Relaxed surfaces of Sr3Al2O6 (I4/mmm)

Miller indices refer to the conventional cell with roughly a = 3.8 Å, c = 20.4 Å. A slab's termination, or an adsorbate's site, needn't be the most stable one. Unless it was free, the lattice is the bulk crystal's, which may come from another functional.

A (001) slab with Sr2O2 beyond the crystal's formula (2 Al, 8 O and 5 Sr atoms), relaxed in r2SCAN:
15
Lattice="3.7498 0 0 0 3.7498 0 0 0 28.2072" pbc="T T F"
Sr 0 0 7.805
O 1.875 1.875 7.897
O 0 0 10.213
Sr 1.875 1.875 10.409
Al 0 0 12.011
O 1.875 0 12.375
O 0 1.875 12.375
Sr 1.875 1.875 14.104
O 1.875 0 15.833
O 0 1.875 15.833
Al 0 0 16.197
Sr 1.875 1.875 17.799
O 0 0 17.994
O 1.875 1.875 20.31
Sr 0 0 20.403

A (001) slab with Sr beyond the crystal's formula (2 Al, 6 O and 4 Sr atoms, net moment 1.9 μB), relaxed in r2SCAN:
12
Lattice="3.7498 0 0 0 3.7498 0 0 0 25.487" pbc="T T F"
Sr 0 0 7.797
O 1.875 0 9.444
O 0 1.875 9.444
Al 1.875 1.875 9.764
Sr 0 0 11.404
O 1.875 1.875 11.579
O 0 0 13.908
Sr 1.875 1.875 14.083
Al 0 0 15.723
O 1.875 0 16.043
O 0 1.875 16.043
Sr 1.875 1.875 17.69

A (001) slab with Sr4O8 beyond the crystal's formula (4 Al, 20 O and 10 Sr atoms), relaxed in r2SCAN:
34
Lattice="3.7498 0 0 0 7.4995 0 0 0 32.1133" pbc="T T F"
O 0.546 1.885 8.178
O 1.863 2.125 8.585
Sr 0.003 3.832 9.613
Sr 3.72 7.412 9.632
O 1.863 5.628 9.821
O 1.952 1.811 10.066
O 0.002 3.753 12.151
O 0 7.497 12.153
Sr 1.872 5.625 12.321
Sr 1.875 1.879 12.45
Al 0 3.769 13.949
Al 3.749 7.482 13.95
O 1.875 0.001 14.326
O 0 1.876 14.323
O 1.875 3.749 14.324
O 0 5.625 14.328
Sr 1.875 1.875 16.057
Sr 1.875 5.625 16.057
O 1.875 0 17.79
O 0 1.874 17.79
O 1.875 3.749 17.787
O 0 5.625 17.785
Al 0.001 3.767 18.163
Al 0 7.48 18.164
Sr 1.875 1.871 19.663
Sr 1.878 5.625 19.793
O 0 3.752 19.961
O 3.748 7.496 19.962
O 1.798 1.939 22.047
O 1.887 5.621 22.292
Sr 0.03 3.837 22.481
Sr 3.746 7.417 22.5
O 1.887 1.625 23.529
O 3.204 1.865 23.935

A (001) slab with SrO2 beyond the crystal's formula (2 Al, 8 O and 4 Sr atoms, net moment 2 μB), relaxed in r2SCAN:
14
Lattice="3.7498 0 0 0 3.7498 0 0 0 28.9478" pbc="T T F"
O 1.607 1.875 9.39
Sr 3.482 0 9.55
O 1.607 0 11.318
Al 1.607 1.875 11.337
O 3.482 1.875 11.318
Sr 3.482 0 13.138
O 1.607 1.875 13.281
O 3.482 0 15.667
Sr 1.607 1.875 15.81
O 1.607 0 17.63
Al 3.482 0 17.611
O 3.482 1.875 17.63
Sr 1.607 1.875 19.398
O 3.482 0 19.558

A (001) slab (2 Al, 6 O and 3 Sr atoms), relaxed in r2SCAN:
11
Lattice="3.7498 0 0 0 3.7498 0 0 0 23.1871" pbc="T T F"
O 0 0 7.704
Sr 1.875 1.875 7.914
Al 0 0 9.485
O 1.875 0 9.861
O 0 1.875 9.861
Sr 1.875 1.875 11.594
O 1.875 0 13.326
O 0 1.875 13.326
Al 0 0 13.702
Sr 1.875 1.875 15.273
O 0 0 15.483

A (001) slab with F added as an adsorbate (4 Al, 1 F, 12 O and 6 Sr atoms, net moment 0.9 μB), relaxed in r2SCAN with the first 12 atoms held:
23
Lattice="3.7498 3.7498 0 -3.7498 3.7498 0 0 0 23.1871" pbc="T T F"
O 0 0 6.454
O 0 3.75 6.454
Sr -1.875 1.875 6.664
Sr 1.875 1.875 6.664
Al 0 0 8.235
Al 0 3.75 8.235
O 0 1.875 8.611
O -1.875 3.75 8.611
O 1.875 3.75 8.611
O 0 5.625 8.611
Sr -1.875 1.875 10.344
Sr 1.875 1.875 10.344
O 0 5.625 11.928
O -1.875 3.75 12.049
O 1.875 3.75 12.049
O 0 1.875 12.164
Al 0 3.828 12.54
Al 0 7.421 12.539
O -0.002 3.921 14.272
O -0.002 7.328 14.272
Sr -1.736 1.875 14.637
Sr 1.74 1.875 14.635
F 0.002 1.875 16.206

A (001) slab (4 Al, 12 O and 6 Sr atoms), relaxed in r2SCAN with the first 12 atoms held:
22
Lattice="3.7498 3.7498 0 -3.7498 3.7498 0 0 0 23.1871" pbc="T T F"
O 0 0 6.454
O 0 3.75 6.454
Sr -1.875 1.875 6.664
Sr 1.875 1.875 6.664
Al 0 0 8.235
Al 0 3.75 8.235
O 0 1.875 8.611
O -1.875 3.75 8.611
O 1.875 3.75 8.611
O 0 5.625 8.611
Sr -1.875 1.875 10.344
Sr 1.875 1.875 10.344
O 0 1.875 12.08
O -1.875 3.75 12.076
O 1.876 3.75 12.076
O 0 5.625 12.077
Al -3.749 3.749 12.452
Al 0 3.751 12.452
Sr -1.873 1.875 14.02
Sr 1.874 1.875 14.02
O 0 3.751 14.233
O 0 7.498 14.232

A (001) slab with F added as an adsorbate (4 Al, 1 F, 12 O and 6 Sr atoms, net moment 1 μB), relaxed in HSE06+D4 with the first 12 atoms held:
23
Lattice="3.7498 3.7498 0 -3.7498 3.7498 0 0 0 23.1871" pbc="T T F"
O 0 0 6.454
O 0 3.75 6.454
Sr -1.875 1.875 6.664
Sr 1.875 1.875 6.664
Al 0 0 8.235
Al 0 3.75 8.235
O 0 1.875 8.611
O -1.875 3.75 8.611
O 1.875 3.75 8.611
O 0 5.625 8.611
Sr -1.875 1.875 10.344
Sr 1.875 1.875 10.344
O -0.002 5.625 11.876
O -1.875 3.749 12.081
O 1.875 3.75 12.081
O -0.001 1.875 12.194
Al -0.001 3.938 12.554
Al -0.001 7.312 12.554
O 0.004 3.958 14.282
O 0.004 7.291 14.282
Sr -1.754 1.875 14.653
Sr 1.722 1.875 14.653
F -0.017 1.875 16.209

A (001) slab with F added as an adsorbate (4 Al, 1 F, 12 O and 6 Sr atoms, net moment 1 μB), relaxed in HSE06+D4 with the first 12 atoms held:
23
Lattice="3.7498 3.7498 0 -3.7498 3.7498 0 0 0 23.1871" pbc="T T F"
O 0 0 6.454
O 0 3.75 6.454
Sr -1.875 1.875 6.664
Sr 1.875 1.875 6.664
Al 0 0 8.235
Al 0 3.75 8.235
O 0 1.875 8.611
O -1.875 3.75 8.611
O 1.875 3.75 8.611
O 0 5.625 8.611
Sr -1.875 1.875 10.344
Sr 1.875 1.875 10.344
O -0.001 5.625 11.926
O 1.875 3.749 12.05
O -1.875 3.75 12.06
O 0 1.874 12.158
Al 0.032 3.85 12.547
Al -0.032 7.4 12.547
O 0.006 3.926 14.272
O -0.007 7.324 14.272
Sr 1.74 1.87 14.634
Sr -1.735 1.879 14.653
F 0.011 1.875 16.21

A (001) slab (4 Al, 12 O and 6 Sr atoms), relaxed in HSE06+D4 with the first 12 atoms held:
22
Lattice="3.7498 3.7498 0 -3.7498 3.7498 0 0 0 23.1871" pbc="T T F"
O 0 0 6.454
O 0 3.75 6.454
Sr -1.875 1.875 6.664
Sr 1.875 1.875 6.664
Al 0 0 8.235
Al 0 3.75 8.235
O 0 1.875 8.611
O -1.875 3.75 8.611
O 1.875 3.75 8.611
O 0 5.625 8.611
Sr -1.875 1.875 10.344
Sr 1.875 1.875 10.344
O 0 1.875 12.057
O -1.875 3.75 12.057
O 1.875 3.75 12.057
O 0 5.625 12.057
Al 0 0 12.439
Al 0 3.75 12.439
Sr -1.875 1.875 13.994
Sr 1.875 1.875 13.994
O 0 0 14.213
O 0 3.75 14.213
